Relaxed point defects in Ba3Ga2N4 (Pnna)

Each is one defect in a periodic cell, named by the atoms that it adds and removes. Nearby atoms may have rearranged, and its site needn't be the most stable one. Unless it was free, the lattice is the bulk crystal's, which may come from another functional.

N in place of one Ba atom (Ba23Ga16N33, charge -4, atomic moments summing to 0.7 μB), loosely relaxed in r2SCAN:
72
Lattice="-6.2092 0 -10.0635 -6.2092 0 10.0635 -6.2092 10.4907 0" pbc="T T T"
N -7.297 1.453 -8.869
N -9.384 3.995 -8.168
Ga -8.375 2.461 -7.502
Ga -7.881 5.064 -7.392
N -12.534 9.394 -6.761
N -7.217 3.57 -6.271
N -8.328 6.688 -6.295
Ba -10.859 5.399 -6.148
Ba -9.915 8.83 -6.022
Ba -5.706 1.545 -5.822
Ba -8.714 1.62 -4.158
Ba -7.766 5.245 -4.117
Ba -13.097 8.85 -4.121
N -10.265 3.694 -3.756
N -11.643 6.76 -3.706
N -9.554 9.436 -3.346
N -15.613 9.446 -3.223
N -6.203 0.971 -3.138
Ga -10.959 5.223 -2.718
Ga -11.462 2.593 -2.544
Ga -5.239 2.612 -2.535
Ga -10.393 7.838 -2.506
Ga -17.092 10.461 -2.354
Ga -10.888 10.475 -2.286
N -6.085 4.243 -1.759
N -9.465 6.23 -1.779
N -12.362 4.16 -1.736
N -3.91 1.589 -1.41
N -10.254 1.499 -1.287
N -11.528 8.932 -1.23
Ba -1.52 0.004 -1.052
Ba -8.649 3.676 -1.049
Ba -7.767 0.116 -0.91
Ba -6.77 6.838 -0.707
Ba -13.483 7.016 -0.728
Ba -10.165 6.907 0.8
Ba -4.464 0.079 0.95
Ba -11.585 3.246 0.871
Ba -5.593 3.697 0.87
Ba -17.012 9.959 0.94
N -14.542 8.808 1.206
N -8.278 8.81 1.181
N -6.953 1.432 1.359
N -8.999 4.339 1.443
N -12.684 5.904 1.589
N -6.256 6.198 1.851
Ga -13.624 10.205 2.249
Ga -8.369 2.55 2.348
Ga -7.719 10.362 2.266
Ga -13.399 7.605 2.393
Ga -7.189 7.771 2.538
N -9.943 1.58 2.688
Ga -7.778 5.202 2.689
N -12.068 9.002 2.801
N -2.911 0.805 3.376
N -7.284 3.619 3.735
N -8.424 6.72 3.752
Ba -10.883 5.103 3.925
N -8.022 0.133 3.984
Ba -5.594 1.662 4.095
Ba -9.926 8.753 4.205
Ba -13.14 8.888 5.762
Ba -8.673 1.674 5.859
Ba -7.765 5.207 5.982
N -10.453 3.642 6.123
N -11.535 6.767 6.145
N -6.06 0.993 6.69
Ga -10.924 5.214 7.194
Ga -10.381 7.81 7.475
N -9.486 6.169 8.135
N -11.702 8.911 8.547
Ba -8.692 3.74 9.347

N in place of one Ga atom (Ba24Ga15N33, charge +2), loosely relaxed in r2SCAN:
72
Lattice="-6.2092 0 -10.0635 -6.2092 0 10.0635 -6.2092 10.4907 0" pbc="T T T"
Ba -9.944 6.828 -9.244
N -7.236 1.539 -8.896
N -9.158 4.243 -8.37
Ga -8.327 2.625 -7.566
Ga -7.711 5.227 -7.384
N -12.608 9.555 -6.75
N -7.05 3.661 -6.351
N -8.337 6.762 -6.343
Ba -10.836 5.25 -5.974
Ba -9.947 8.811 -6.012
Ba -5.543 1.559 -5.915
Ba -8.662 1.658 -4.158
Ba -13.115 8.816 -4.168
Ba -7.731 5.292 -4.113
N -10.221 3.716 -3.7
N -11.504 6.818 -3.692
N -9.121 9.23 -3.481
N -15.723 9.56 -3.346
N -6.077 0.967 -2.987
Ga -10.051 7.796 -2.81
Ga -10.869 5.248 -2.659
Ga -11.457 2.651 -2.467
Ga -5.221 2.764 -2.548
Ga -10.956 0.034 -2.309
N -5.262 0.39 -2.008
N -12.331 4.292 -1.687
N -6.002 4.283 -1.676
N -9.481 6.293 -1.676
N -11.656 9.651 -1.621
N -4.344 1.24 -1.472
N -10.251 1.575 -1.269
Ba -13.015 6.971 -0.952
Ba -7.943 10.239 -1.043
Ba -6.864 6.854 -0.877
Ba -14.247 10.489 -0.916
Ba -8.594 3.587 -0.846
Ba -11.713 3.575 0.873
Ba -17.24 10.44 0.936
Ba -5.537 3.662 0.977
Ba -9.94 6.759 0.964
Ba -4.735 0.006 1.054
N -7.116 1.556 1.243
N -14.629 8.93 1.249
N -8.477 8.926 1.315
N -12.533 6.24 1.642
N -9.153 4.263 1.748
N -6.307 6.29 1.74
Ga -7.78 0.007 2.264
Ga -1.623 0.024 2.272
Ga -8.295 2.629 2.512
Ga -13.394 7.855 2.451
Ga -7.212 7.888 2.532
Ga -7.713 5.266 2.75
N -12.509 9.493 3.178
N -9.209 1.01 3.27
N -3.024 1.041 3.299
N -7.031 3.697 3.694
N -8.351 6.787 3.806
Ba -10.81 5.173 4.114
Ba -9.954 8.844 4.13
Ba -5.578 1.623 4.218
Ba -12.926 8.814 5.771
Ba -8.724 1.402 5.939
Ba -7.706 5.117 5.992
N -11.442 6.742 6.325
N -10.128 3.65 6.396
N -6.185 1.062 6.838
Ga -10.747 5.282 7.383
Ga -10.284 7.899 7.528
N -9.297 6.291 8.302
N -11.517 8.935 8.772
Ba -8.571 3.462 9.205

N in place of one Ga atom (Ba24Ga15N33, charge -2), loosely relaxed in r2SCAN:
72
Lattice="-6.2092 0 -10.0635 -6.2092 0 10.0635 -6.2092 10.4907 0" pbc="T T T"
Ba -9.965 6.918 -9.181
N -7.065 1.569 -8.77
N -9.155 4.271 -8.35
Ga -8.285 2.645 -7.561
Ga -7.736 5.243 -7.333
N -12.636 9.517 -6.709
N -7.093 3.696 -6.302
N -8.329 6.795 -6.284
Ba -10.825 5.261 -5.98
Ba -5.525 1.576 -5.892
Ba -10.157 8.67 -5.818
Ba -8.645 1.658 -4.165
Ba -7.7 5.233 -4.072
Ba -13.16 8.841 -4.139
N -10.21 3.709 -3.742
N -11.574 6.808 -3.725
N -6.117 1.046 -3.281
N -15.679 9.519 -3.261
N -9.478 9.507 -3.256
Ga -10.868 5.268 -2.734
Ga -11.442 2.643 -2.521
Ga -5.223 2.655 -2.48
Ga -10.358 7.9 -2.498
Ga -10.928 0.026 -2.302
Ga -4.69 0.033 -2.3
N -9.448 6.302 -1.779
N -12.29 4.264 -1.724
N -6.073 4.296 -1.717
N -10.279 1.566 -1.304
N -11.611 8.969 -1.313
N -4.046 1.557 -1.228
Ba -1.524 0.073 -0.954
Ba -14.069 10.37 -1.039
Ba -8.666 3.668 -0.874
Ba -13.102 6.85 -0.876
Ba -6.931 6.885 -0.791
N -7.539 1.818 0.702
Ba -11.673 3.657 0.877
Ba -10.043 6.945 0.868
Ba -10.782 0.104 1.021
Ba -5.569 3.672 0.953
Ba -10.852 10.406 0.956
N -14.521 8.976 1.279
N -8.421 8.991 1.27
N -9.228 4.588 1.552
N -6.889 1.434 1.695
N -12.539 6.218 1.718
N -6.268 6.331 1.788
Ga -1.563 0.031 2.307
Ga -13.368 7.839 2.524
Ga -7.249 7.866 2.553
Ga -14.056 10.373 2.608
Ga -7.792 5.173 2.715
N -2.99 1.053 3.282
N -12.465 9.412 3.345
N -9.354 0.551 3.52
N -8.453 6.819 3.762
N -6.896 3.887 3.853
Ba -10.819 5.23 4.043
Ba -5.539 1.735 4.158
Ba -9.991 8.904 4.206
Ba -8.653 1.64 5.787
Ba -7.74 5.254 5.945
Ba -13.176 8.852 5.882
N -10.213 3.714 6.344
N -11.517 6.822 6.311
N -6.137 1.016 6.752
Ga -10.861 5.277 7.348
Ga -10.362 7.892 7.568
N -9.456 6.291 8.358
N -11.541 8.965 8.813
Ba -8.649 3.62 9.181

N in place of one Ga atom (Ba24Ga15N33, charge -4), loosely relaxed in r2SCAN:
72
Lattice="-6.2092 0 -10.0635 -6.2092 0 10.0635 -6.2092 10.4907 0" pbc="T T T"
Ba -10.112 6.96 -9.1
N -7.102 1.605 -8.767
N -9.366 4.15 -8.175
Ga -8.311 2.59 -7.47
Ga -7.908 5.206 -7.3
N -12.367 9.386 -6.963
N -8.571 6.825 -6.432
Ba -5.405 1.63 -6.158
N -7.192 3.731 -6.225
Ba -11.067 5.446 -5.946
Ba -9.839 9.042 -5.485
Ba -12.998 9.004 -4.316
Ba -8.523 1.845 -4.152
N -4.931 0.323 -3.947
N -10.407 3.761 -3.884
Ba -8.075 5.579 -3.946
N -6.063 1.165 -3.655
N -11.652 6.839 -3.503
N -15.545 9.484 -3.273
N -8.669 8.342 -3.028
Ga -11.493 2.586 -2.596
Ga -11.076 5.156 -2.643
Ga -5.233 2.674 -2.528
Ga -10.771 0.026 -2.32
Ga -10.297 7.7 -2.233
N -12.55 4.098 -1.86
N -6.279 4.344 -1.924
N -10.236 1.64 -1.357
N -9.713 5.861 -1.426
Ba -6.754 0.16 -1.192
Ba -8.572 10.251 -1.173
N -4.355 1.811 -1.01
Ba -7.003 7.025 -0.975
Ba -13.204 7.035 -0.84
N -11.128 8.74 -0.799
Ba -8.612 3.549 -0.733
Ba -11.786 3.659 0.724
Ba -10.72 0.012 0.785
Ba -5.573 3.658 0.778
Ba -10.101 6.905 0.986
Ba -4.55 0.088 1.2
N -14.592 8.942 1.165
N -7.063 1.577 1.311
N -8.405 8.94 1.273
N -6.495 6.173 1.609
N -12.711 6.133 1.667
N -9.326 4.102 1.923
Ga -13.886 10.436 2.219
Ga -7.631 10.462 2.213
Ga -13.484 7.825 2.435
Ga -7.198 7.833 2.426
Ga -8.248 2.568 2.612
Ga -7.851 5.208 2.733
N -12.411 9.362 3.101
N -8.92 0.913 3.441
N -2.823 0.908 3.393
N -7.087 3.736 3.784
N -8.349 6.805 3.752
Ba -11.064 5.183 4.119
Ba -5.456 1.769 4.192
Ba -9.875 8.852 4.217
Ba -12.808 8.94 5.814
Ba -8.673 1.705 5.986
Ba -7.912 5.343 6.052
N -11.338 6.83 6.227
N -10.162 3.741 6.396
N -6.029 0.951 6.67
Ga -10.935 5.284 7.355
Ga -10.246 7.891 7.603
N -9.548 6.222 8.462
N -11.432 8.969 8.786
Ba -8.715 3.622 9.327

N in place of one Ga atom (Ba24Ga15N33, charge +1, atomic moments summing to 0.6 μB), loosely relaxed in r2SCAN:
72
Lattice="-6.2092 0 -10.0635 -6.2092 0 10.0635 -6.2092 10.4907 0" pbc="T T T"
Ba -9.958 6.849 -9.232
N -7.227 1.55 -8.895
N -9.174 4.236 -8.378
Ga -8.332 2.629 -7.565
Ga -7.732 5.229 -7.393
N -12.598 9.555 -6.762
N -8.366 6.77 -6.377
N -7.067 3.675 -6.347
Ba -10.861 5.264 -5.968
Ba -9.958 8.784 -5.964
Ba -5.532 1.563 -5.916
Ba -13.135 8.817 -4.176
Ba -8.636 1.689 -4.149
Ba -7.805 5.396 -4.095
N -10.186 3.751 -3.677
N -11.507 6.838 -3.725
N -9.037 9.194 -3.501
N -15.706 9.535 -3.333
N -6.022 0.865 -3.047
Ga -10.871 5.303 -2.662
Ga -10.194 7.974 -2.683
Ga -11.435 2.662 -2.482
Ga -5.228 2.67 -2.525
Ga -10.912 0.031 -2.299
N -5.193 0.285 -2.042
N -6.03 4.234 -1.681
N -12.331 4.287 -1.708
N -11.554 9.471 -1.665
N -9.55 6.364 -1.627
N -4.276 1.184 -1.483
N -10.228 1.579 -1.268
Ba -13.028 6.991 -0.954
Ba -7.91 10.244 -1.05
Ba -7.899 0.063 -0.94
Ba -8.625 3.629 -0.862
Ba -6.893 6.861 -0.903
Ba -11.726 3.589 0.867
Ba -17.181 10.439 0.939
Ba -5.548 3.668 0.965
Ba -9.982 6.793 0.986
Ba -10.935 10.473 0.991
N -14.633 8.954 1.235
N -7.114 1.57 1.273
N -8.475 8.935 1.313
N -12.56 6.241 1.632
N -6.33 6.292 1.722
N -9.173 4.266 1.762
Ga -7.788 0.013 2.276
Ga -1.61 0.03 2.267
Ga -13.409 7.865 2.438
Ga -8.306 2.639 2.53
Ga -7.21 7.895 2.524
Ga -7.73 5.272 2.748
N -12.512 9.493 3.172
N -9.205 1.018 3.291
N -3.009 1.038 3.308
N -7.032 3.713 3.7
N -8.366 6.796 3.796
Ba -10.843 5.167 4.127
Ba -9.947 8.861 4.117
Ba -5.57 1.627 4.194
Ba -12.879 8.842 5.781
Ba -8.725 1.373 5.989
Ba -7.731 5.12 6.018
N -11.463 6.722 6.344
N -10.159 3.619 6.402
N -6.128 1.061 6.812
Ga -10.788 5.234 7.391
Ga -10.282 7.875 7.54
N -9.334 6.254 8.314
N -11.515 8.93 8.77
Ba -8.592 3.423 9.198

N in place of one Ga atom (Ba24Ga15N33, charge -1, atomic moments summing to 0.6 μB), loosely relaxed in r2SCAN:
72
Lattice="-6.2092 0 -10.0635 -6.2092 0 10.0635 -6.2092 10.4907 0" pbc="T T T"
Ba -9.953 6.948 -9.186
N -7.081 1.556 -8.777
N -9.138 4.289 -8.37
Ga -8.291 2.645 -7.573
Ga -7.723 5.251 -7.338
N -12.661 9.509 -6.695
N -7.109 3.695 -6.307
N -8.322 6.813 -6.294
Ba -10.796 5.234 -5.993
Ba -5.534 1.578 -5.881
Ba -10.189 8.651 -5.788
Ba -8.653 1.664 -4.177
Ba -7.681 5.242 -4.076
Ba -13.18 8.835 -4.126
N -10.22 3.705 -3.743
N -11.572 6.808 -3.737
N -6.138 1.053 -3.258
N -15.683 9.524 -3.268
N -9.494 9.522 -3.256
Ga -10.866 5.274 -2.744
Ga -11.425 2.64 -2.495
Ga -5.226 2.659 -2.467
Ga -10.359 7.905 -2.497
Ga -10.921 0.024 -2.28
Ga -4.714 0.035 -2.282
N -9.441 6.311 -1.792
N -12.264 4.264 -1.709
N -6.055 4.31 -1.693
N -10.252 1.559 -1.266
N -11.623 8.962 -1.311
N -4.08 1.558 -1.193
Ba -14.094 10.372 -1.051
Ba -1.552 0.047 -0.961
Ba -8.664 3.71 -0.941
Ba -13.095 6.834 -0.884
Ba -6.925 6.915 -0.808
N -7.566 1.916 0.772
Ba -11.646 3.631 0.881
Ba -5.485 3.747 0.935
Ba -10.031 6.929 0.861
Ba -10.865 0.051 1.045
Ba -10.865 10.376 0.969
N -14.49 8.993 1.261
N -8.432 8.981 1.269
N -9.179 4.557 1.497
N -6.965 1.52 1.727
N -12.514 6.229 1.735
N -6.249 6.332 1.767
Ga -1.582 0.023 2.31
Ga -13.347 7.843 2.523
Ga -7.25 7.856 2.546
Ga -7.762 5.156 2.675
Ga -14.117 10.314 2.651
N -3.018 1.056 3.259
N -12.485 9.464 3.344
N -9.379 0.558 3.518
N -8.442 6.781 3.739
N -6.856 3.867 3.795
Ba -10.785 5.212 4.024
Ba -5.551 1.723 4.207
Ba -9.996 8.865 4.192
Ba -8.67 1.618 5.797
Ba -7.722 5.216 5.921
Ba -13.174 8.853 5.901
N -10.22 3.703 6.346
N -11.512 6.822 6.302
N -6.139 1.02 6.799
Ga -10.849 5.28 7.345
Ga -10.354 7.891 7.56
N -9.441 6.291 8.347
N -11.517 8.959 8.831
Ba -8.62 3.623 9.156

N in place of one Ga atom (Ba24Ga15N33, charge -3, atomic moments summing to 0.6 μB), relaxed in r2SCAN:
72
Lattice="-6.2092 0 -10.0635 -6.2092 0 10.0635 -6.2092 10.4907 0" pbc="T T T"
Ba -10.089 6.943 -9.098
N -7.044 1.623 -8.738
N -9.326 4.184 -8.184
Ga -8.304 2.62 -7.494
Ga -7.878 5.228 -7.292
N -12.429 9.438 -6.897
N -8.563 6.842 -6.441
Ba -5.427 1.638 -6.156
N -7.163 3.735 -6.223
Ba -11.035 5.365 -5.948
Ba -9.828 9.004 -5.56
Ba -8.476 1.875 -4.199
Ba -12.959 8.945 -4.232
N -4.897 0.356 -3.913
Ba -8.051 5.624 -3.948
N -10.255 3.746 -3.844
N -11.626 6.776 -3.557
N -5.983 1.008 -3.449
N -15.472 9.39 -3.225
N -8.727 8.414 -3.067
Ga -11.029 5.137 -2.657
Ga -11.377 2.543 -2.626
Ga -5.176 2.617 -2.429
Ga -16.925 10.46 -2.356
Ga -10.324 7.722 -2.258
N -12.462 4.025 -1.887
N -6.283 4.288 -1.884
N -10.08 1.551 -1.406
N -9.713 5.92 -1.426
Ba -8.528 10.288 -1.2
Ba -7.385 0.144 -1.06
N -4.247 1.837 -0.945
Ba -7.01 7.028 -0.945
N -11.258 8.767 -0.907
Ba -8.631 3.611 -0.757
Ba -13.169 6.989 -0.846
Ba -11.762 3.701 0.745
Ba -5.555 3.642 0.771
Ba -17.11 10.484 0.778
Ba -4.683 0.012 1.015
Ba -10.09 6.928 0.99
N -14.575 8.979 1.124
N -8.388 8.968 1.238
N -7.13 1.602 1.308
N -12.678 6.172 1.692
N -6.467 6.203 1.651
N -9.316 4.174 1.899
Ga -1.478 0.005 2.219
Ga -13.961 10.476 2.245
Ga -13.477 7.86 2.437
Ga -7.203 7.865 2.452
Ga -8.302 2.612 2.588
Ga -7.841 5.237 2.756
N -12.496 9.435 3.162
N -9.05 0.962 3.391
N -2.857 0.957 3.363
N -7.141 3.728 3.829
N -8.384 6.838 3.751
Ba -5.446 1.703 4.072
Ba -11.026 5.186 4.131
Ba -9.875 8.911 4.211
Ba -8.543 1.788 5.914
Ba -12.8 8.914 5.852
Ba -7.931 5.39 6.064
N -11.352 6.786 6.255
N -10.186 3.683 6.398
N -5.9 0.925 6.601
Ga -10.955 5.223 7.369
Ga -10.248 7.826 7.615
N -9.559 6.17 8.475
N -11.446 8.948 8.759
Ba -8.653 3.637 9.329

Ba in place of one N atom (Ba25Ga16N31, charge +1), relaxed in r2SCAN:
72
Lattice="-6.2092 0 -10.0635 -6.2092 0 10.0635 -6.2092 10.4907 0" pbc="T T T"
Ba -10.01 6.746 -9.203
N -7.18 1.544 -8.905
N -9.07 4.302 -8.409
Ga -8.306 2.648 -7.607
Ga -7.682 5.269 -7.305
N -12.643 9.528 -6.772
N -7.039 3.662 -6.393
N -8.366 6.766 -6.226
Ba -5.578 1.509 -5.96
Ba -10.705 5.209 -5.969
Ba -10.085 8.823 -5.912
Ba -13.317 8.516 -4.285
Ba -8.604 1.616 -4.244
Ba -7.59 5.113 -4.029
N -10.163 3.678 -3.8
N -11.417 6.76 -3.825
N -9.335 9.386 -3.272
Ga -5.136 2.968 -2.84
Ga -10.76 5.242 -2.785
Ga -10.976 10.389 -2.712
Ga -11.326 2.641 -2.507
Ga -10.327 7.859 -2.539
Ga -10.957 0.099 -2.413
N -12.106 4.219 -1.661
N -9.449 6.273 -1.706
N -4.196 1.485 -1.563
N -5.731 4.459 -1.452
N -9.982 1.516 -1.41
N -11.705 8.941 -1.43
Ba -6.804 1.415 -1.191
Ba -14.601 9.288 -1.111
Ba -7.854 10.357 -1.079
Ba -12.875 6.578 -0.853
Ba -6.872 6.938 -0.878
Ba -8.763 3.844 -0.823
Ba -10.893 10.326 0.827
Ba -10.926 0.097 0.896
Ba -11.757 3.608 1.012
Ba -9.965 6.833 0.962
Ba -5.464 3.722 1.083
N -8.473 8.938 1.262
N -7.023 1.566 1.384
N -14.861 8.91 1.466
N -9.174 4.27 1.768
N -12.486 6.307 1.81
N -6.333 6.295 1.762
Ga -1.617 0.029 2.23
Ga -7.835 0.017 2.268
Ga -8.299 2.654 2.53
Ga -13.474 7.871 2.543
Ga -7.233 7.898 2.496
Ga -7.731 5.278 2.767
N -3.027 1.068 3.215
N -12.6 9.512 3.218
N -9.251 1.066 3.25
N -7.073 3.708 3.737
N -8.425 6.807 3.762
Ba -10.072 8.896 3.973
Ba -5.559 1.581 4.141
Ba -10.738 5.188 4.184
Ba -13.169 8.763 5.762
Ba -8.658 1.61 5.873
Ba -7.515 5.071 6
N -11.587 6.733 6.336
N -9.814 3.944 6.509
N -9.706 9.59 6.471
N -6.207 1.145 6.851
Ga -10.489 7.983 7.315
Ga -10.606 5.445 7.497
N -9.218 6.714 8.217
N -11.505 9.033 8.726
Ba -8.63 3.359 9.174

Ba in place of one N atom (Ba25Ga16N31, charge +3), relaxed in r2SCAN:
72
Lattice="-6.2092 0 -10.0635 -6.2092 0 10.0635 -6.2092 10.4907 0" pbc="T T T"
Ba -10.061 6.831 -8.992
N -7.109 1.59 -8.758
N -9.226 4.274 -8.255
Ga -8.353 2.647 -7.528
Ga -7.789 5.254 -7.243
N -12.542 9.476 -6.855
N -7.194 3.689 -6.216
N -8.371 6.824 -6.197
Ba -5.571 1.653 -6.111
Ba -9.991 8.871 -6.061
Ba -10.932 5.367 -5.968
Ba -8.597 1.82 -4.207
Ba -12.877 9.239 -4.212
Ba -7.904 5.225 -4.015
N -10.355 3.768 -3.789
N -11.865 6.774 -3.596
N -5.952 1.124 -3.403
N -9.592 9.445 -3.368
N -15.747 9.219 -3.326
Ga -10.952 5.289 -2.638
Ga -5.172 2.726 -2.538
Ga -10.45 7.882 -2.493
Ga -11.298 2.582 -2.43
Ga -4.676 0.059 -2.252
N -6.191 4.254 -1.798
N -9.514 6.297 -1.765
N -12.192 4.151 -1.586
N -10.068 1.435 -1.46
N -4.021 1.62 -1.281
N -11.571 9.014 -1.26
Ba -7.752 0.039 -0.982
Ba -1.577 0.151 -0.959
Ba -8.67 3.626 -0.83
Ba -7.047 6.935 -0.776
Ba -13.183 6.988 -0.738
Ba -10.86 0.021 0.857
Ba -4.661 0.068 0.905
Ba -5.557 3.636 0.859
Ba -11.793 3.681 0.923
Ba -10.075 6.908 0.9
N -7.136 1.519 1.203
N -8.474 8.994 1.238
N -14.638 8.911 1.272
N -6.419 6.286 1.73
N -9.243 4.201 1.751
N -12.575 6.241 1.807
Ga -1.554 0.017 2.259
Ga -13.993 10.479 2.255
Ga -8.309 2.595 2.439
Ga -7.294 7.895 2.466
Ga -13.427 7.867 2.56
Ga -7.813 5.248 2.681
N -9.224 1.002 3.213
N -2.942 0.999 3.328
N -12.626 9.509 3.348
N -6.957 3.688 3.498
N -8.657 6.8 3.543
Ba -5.516 1.567 4.043
Ba -10.853 5.059 4.002
Ba -10.055 9.023 3.983
Ba -8.912 1.35 5.852
Ba -13.189 8.778 5.915
Ba -7.194 3.958 6.047
Ba -8.478 6.727 6.118
N -10.03 3.887 6.432
N -6.162 1.122 6.698
Ga -11.021 5.361 7.384
Ga -10.919 10.489 7.58
Ga -10.481 7.928 7.912
N -9.674 6.31 8.606
N -11.783 9.073 8.673
Ba -8.683 3.708 9.243

Ba in place of one N atom (Ba25Ga16N31, charge +5), loosely relaxed in r2SCAN:
72
Lattice="-6.2092 0 -10.0635 -6.2092 0 10.0635 -6.2092 10.4907 0" pbc="T T T"
Ba -9.921 6.768 -9.068
N -7.121 1.565 -8.956
N -8.999 4.357 -8.383
Ga -8.239 2.693 -7.611
N -12.776 9.528 -6.65
N -7.039 3.602 -6.308
N -8.231 6.757 -6.108
Ba -10.12 8.74 -5.969
Ba -10.697 5.209 -5.949
Ba -5.713 1.324 -5.826
Ba -8.735 1.597 -4.214
Ba -7.689 5.033 -4.052
Ba -13.252 8.72 -4.085
N -11.508 6.786 -3.814
N -10.142 3.735 -3.729
N -9.604 9.601 -3.476
N -6.271 1.169 -3.186
Ga -10.756 5.328 -2.712
Ga -10.363 7.924 -2.6
Ga -11.394 2.691 -2.532
Ga -4.789 0.055 -2.411
Ga -5.261 2.669 -2.44
Ga -4.452 5.108 -2.219
N -9.343 6.38 -1.815
N -12.177 4.319 -1.71
N -5.985 4.354 -1.48
N -10.217 1.51 -1.379
N -4.022 1.562 -1.372
N -11.612 8.979 -1.41
Ba -8.553 3.594 -0.963
Ba -7.946 10.35 -1.025
Ba -7.818 0.082 -0.918
Ba -13.055 6.899 -0.733
Ba -6.978 6.891 -0.587
Ba -11.615 3.537 0.705
Ba -4.773 0.033 0.785
Ba -9.992 6.826 0.919
Ba -17.13 10.488 0.937
Ba -5.444 3.594 1.053
N -7.048 1.483 1.283
N -14.615 8.876 1.345
N -8.425 8.923 1.285
N -8.95 4.285 1.545
N -12.36 6.29 1.917
N -6.252 6.345 2.001
Ga -1.569 0.071 2.152
Ga -14.045 10.478 2.341
Ga -8.235 2.601 2.38
Ga -7.286 7.902 2.619
Ga -13.362 7.875 2.651
Ga -13.774 5.254 2.811
Ga -7.708 5.276 2.787
N -3.027 1.155 3.101
N -9.327 1.122 3.174
N -12.661 9.557 3.458
Ba -10.574 4.217 3.689
Ba -9.973 9.329 3.743
N -7.221 3.676 3.789
N -8.618 6.761 3.83
Ba -5.619 1.675 4.176
Ba -10.577 6.817 5.368
Ba -8.753 1.69 5.858
Ba -13.354 8.898 5.951
Ba -7.485 5.039 6.084
N -10.294 3.978 6.383
N -9.808 9.353 6.565
N -6.258 1.138 6.778
Ga -4.869 0.093 7.659
Ga -10.197 8.199 8.031
N -9.431 6.492 8.143
N -11.717 8.998 8.762
Ba -8.417 3.33 9.327

Ba in place of one N atom (Ba25Ga16N31, charge -1, atomic moments summing to 1 μB), loosely relaxed in r2SCAN:
72
Lattice="-6.2092 0 -10.0635 -6.2092 0 10.0635 -6.2092 10.4907 0" pbc="T T T"
N -6.952 1.542 -8.81
Ba -9.98 6.752 -8.701
N -9.091 4.241 -8.313
Ga -8.236 2.619 -7.633
Ga -7.672 5.244 -7.275
N -12.485 9.456 -6.815
N -7.032 3.663 -6.337
N -8.294 6.776 -6.195
Ba -5.518 1.545 -6.019
Ba -10.882 5.187 -5.927
Ba -9.933 8.854 -5.918
Ba -8.542 1.738 -4.28
Ba -13.051 8.872 -4.243
Ba -7.933 5.148 -4.044
N -10.372 3.709 -3.779
N -11.472 6.79 -3.801
N -5.998 0.896 -3.396
N -9.424 9.433 -3.31
Ga -10.907 5.276 -2.676
Ga -5.047 5.154 -2.615
Ga -5.231 2.523 -2.545
Ga -11.48 2.644 -2.491
Ga -10.312 7.832 -2.524
Ga -10.847 10.413 -2.329
N -6.364 3.914 -1.772
N -12.311 4.3 -1.675
N -9.435 6.216 -1.736
N -10.235 1.48 -1.421
N -4.023 1.505 -1.304
N -11.505 8.894 -1.266
Ba -7.779 0.087 -1.068
Ga -16.377 8.209 -1.141
Ba -1.501 0.112 -1.028
Ba -8.754 3.584 -0.824
Ba -6.881 6.939 -0.783
Ba -13.279 6.99 -0.763
Ba -4.703 0.115 0.823
Ba -5.563 3.664 0.833
Ba -10.013 6.887 0.805
Ba -10.759 0.02 0.868
Ba -11.766 3.667 0.852
N -7.151 1.553 1.206
N -8.309 8.902 1.213
N -14.552 8.908 1.406
N -9.228 4.254 1.799
N -6.375 6.196 1.784
N -12.482 6.285 1.799
Ga -7.66 10.481 2.186
Ga -7.748 0.015 2.298
Ga -8.31 2.612 2.485
Ga -7.183 7.834 2.534
Ga -13.337 7.896 2.601
Ga -7.793 5.245 2.771
N -2.926 1.041 3.095
N -9.219 1.013 3.227
N -12.577 9.582 3.381
N -7.058 3.65 3.675
Ba -9.992 9.085 3.651
N -8.378 6.784 3.862
Ba -10.863 5.056 4.049
Ba -5.481 1.571 4.248
Ba -8.767 1.53 5.866
Ba -13.103 8.705 5.885
Ba -7.53 4.791 5.987
N -9.74 9.998 6.032
Ba -9.76 7.34 6.255
N -10.155 3.743 6.471
N -6.331 1.204 6.774
Ga -4.742 0.055 7.423
N -11.824 8.987 8.231
N -10.085 6.117 8.804
Ba -8.735 3.72 9.147

Ba in place of one N atom (Ba25Ga16N31, charge -3), relaxed in r2SCAN:
72
Lattice="-6.2092 0 -10.0635 -6.2092 0 10.0635 -6.2092 10.4907 0" pbc="T T T"
N -6.957 1.536 -8.826
Ba -9.989 6.759 -8.674
N -9.076 4.228 -8.337
Ga -8.243 2.608 -7.651
Ga -7.67 5.23 -7.287
N -12.501 9.463 -6.809
N -7.056 3.647 -6.326
N -8.306 6.778 -6.243
Ba -5.521 1.537 -6.003
Ba -10.874 5.124 -5.932
Ba -9.95 8.807 -5.872
Ba -8.547 1.734 -4.292
Ba -13.076 8.793 -4.21
Ba -7.895 5.206 -4.044
N -11.33 6.805 -3.902
N -10.305 3.714 -3.743
N -6.03 0.894 -3.382
N -9.433 9.465 -3.306
Ga -10.883 5.303 -2.703
Ga -5.013 5.147 -2.593
Ga -5.252 2.512 -2.516
Ga -11.486 2.688 -2.49
Ga -10.284 7.845 -2.532
Ga -10.874 10.412 -2.324
N -6.362 3.916 -1.741
N -12.296 4.358 -1.686
N -9.417 6.234 -1.732
N -10.252 1.497 -1.424
N -4.063 1.488 -1.261
N -11.517 8.867 -1.293
Ba -7.794 0.082 -1.049
Ba -1.514 0.081 -1.047
Ga -16.453 8.286 -1.035
Ba -8.752 3.584 -0.84
Ba -6.829 6.939 -0.783
Ba -13.353 7.005 -0.754
Ba -4.731 0.055 0.842
Ba -5.551 3.644 0.842
Ba -10.005 6.86 0.793
Ba -10.756 0.064 0.905
Ba -11.758 3.666 0.857
N -7.158 1.552 1.214
N -8.308 8.884 1.202
N -14.426 8.885 1.33
N -9.209 4.252 1.794
N -12.456 6.244 1.801
N -6.366 6.172 1.791
Ga -7.668 10.473 2.172
Ga -13.944 10.481 2.291
Ga -8.312 2.598 2.496
Ga -7.152 7.826 2.524
Ga -13.283 7.873 2.595
Ga -7.775 5.23 2.783
N -2.944 1.038 3.064
N -9.199 0.966 3.237
N -12.535 9.588 3.342
Ba -9.953 9.034 3.649
N -7.057 3.637 3.693
N -8.322 6.773 3.882
Ba -10.856 5.085 4.076
Ba -5.477 1.528 4.267
Ba -13.086 8.762 5.823
Ba -8.785 1.545 5.858
N -9.942 10.114 5.917
Ba -7.613 4.839 6.004
Ba -9.771 7.41 6.313
N -10.167 3.694 6.521
N -6.397 1.295 6.819
Ga -4.791 0.09 7.431
N -11.876 8.989 8.125
N -10.031 6.112 8.812
Ba -8.73 3.704 9.151
